Relaxed structures: Pm-3m TiRu(110) on F-43m HfPdSn(110)

2 cells of TiRu(110) on 1 of HfPdSn(110), with [1-10] along [1-10]; the film is strained by +2.8% and +2.8% in the plane and −1.9% along its normal. The learned potential PET-MAD placed the film on the substrate, for up to three pairs of terminations. DFT then relaxed up to 6 Å on each side of the interface, with the rest of the substrate held and the rest of the film rigid, and the same atoms of each slab alone.

The interface (10 Hf, 10 Pd, 12 Ru, 10 Sn and 12 Ti atoms), relaxed in r2SCAN+rVV10:
54
Lattice="4.4555 0 0 0 6.301 0 0 0 46.08" pbc="T T F"
Sn 2.23 6.199 6.524
Pd 0.001 1.553 6.804
Hf 2.232 3.116 6.836
Hf 0.002 0.003 8.905
Sn 0 3.163 8.956
Pd 2.227 4.73 8.98
Sn 2.228 0 11.182
Pd 0 1.575 11.182
Hf 2.228 3.151 11.182
Hf 0 0 13.41
Sn 0 3.151 13.41
Pd 2.228 4.726 13.41
Sn 2.228 0 15.638
Pd 0 1.575 15.638
Hf 2.228 3.151 15.638
Hf 0 0 17.866
Sn 0 3.151 17.866
Pd 2.228 4.726 17.866
Sn 2.228 0 20.093
Pd 0 1.575 20.093
Hf 2.228 3.151 20.093
Sn 0 3.151 22.311
Pd 2.228 4.721 22.328
Hf 0 6.29 22.323
Pd 0 1.571 24.507
Hf 2.228 3.123 24.544
Sn 2.228 6.271 24.581
Hf 0 0.023 26.803
Sn 0 3.066 26.773
Pd 2.228 4.702 26.87
Ti 2.227 3.016 28.927
Ru 0 1.505 29.037
Ru 0 4.711 29.023
Ti 2.228 6.293 29.069
Ru 2.227 1.528 31.117
Ti 4.455 3.101 31.113
Ru 2.227 4.655 31.087
Ti 4.455 6.223 31.148
Ru 0 1.516 33.232
Ti 2.227 3.085 33.235
Ru 0 4.659 33.225
Ti 2.227 6.24 33.245
Ru 2.228 1.51 35.323
Ti 4.454 3.085 35.346
Ru 2.228 4.66 35.323
Ti 4.454 6.235 35.346
Ru 0 1.509 37.456
Ti 2.227 3.086 37.524
Ru 0 4.66 37.456
Ti 2.227 6.236 37.524
Ru 2.227 1.509 39.43
Ru 2.227 4.66 39.43
Ti 0.001 3.084 39.574
Ti 0.001 6.234 39.574

The slab of F-43m HfPdSn(110) alone (10 Hf, 10 Pd and 10 Sn atoms), relaxed in r2SCAN+rVV10:
30
Lattice="4.4555 0 0 0 6.301 0 0 0 33.6" pbc="T T F"
Sn 2.23 6.199 6.581
Pd 0.001 1.553 6.861
Hf 2.232 3.116 6.893
Hf 0.002 0.003 8.961
Sn 0 3.163 9.012
Pd 2.227 4.73 9.037
Sn 2.228 0 11.239
Pd 0 1.575 11.239
Hf 2.228 3.151 11.239
Hf 0 0 13.467
Sn 0 3.151 13.467
Pd 2.228 4.726 13.467
Sn 2.228 0 15.694
Pd 0 1.575 15.694
Hf 2.228 3.151 15.694
Hf 0 0 17.922
Sn 0 3.151 17.922
Pd 2.228 4.726 17.922
Sn 2.228 0 20.15
Pd 0 1.575 20.15
Hf 2.228 3.151 20.15
Sn 0 3.151 22.385
Pd 2.228 4.73 22.378
Hf 0 6.294 22.371
Sn 2.228 0.02 24.581
Pd 0 1.549 24.592
Hf 2.228 3.161 24.655
Pd 2.228 4.737 26.739
Hf 0 6.262 26.723
Sn 0 3.025 27.024

The strained slab of Pm-3m TiRu(110) alone (12 Ru and 12 Ti atoms), relaxed in r2SCAN+rVV10:
24
Lattice="4.4555 0 0 0 6.301 0 0 0 24" pbc="T T F"
Ti 2.217 3.073 6.737
Ti 2.218 6.223 6.738
Ru 0.009 1.498 6.859
Ru 0.009 4.649 6.859
Ru 2.228 1.497 8.836
Ti 4.452 3.073 8.8
Ru 2.228 4.648 8.836
Ti 4.453 6.223 8.8
Ti 2.226 3.073 10.945
Ti 2.226 6.223 10.945
Ru 0.001 1.498 10.953
Ru 0.001 4.648 10.953
Ru 2.228 1.498 13.032
Ru 2.228 4.648 13.032
Ti 4.454 3.073 13.055
Ti 4.454 6.223 13.055
Ru 0 1.498 15.164
Ti 2.227 3.074 15.232
Ru 0 4.648 15.164
Ti 2.227 6.225 15.232
Ru 2.227 1.497 17.138
Ru 2.227 4.648 17.138
Ti 0.001 3.072 17.282
Ti 0.001 6.223 17.282
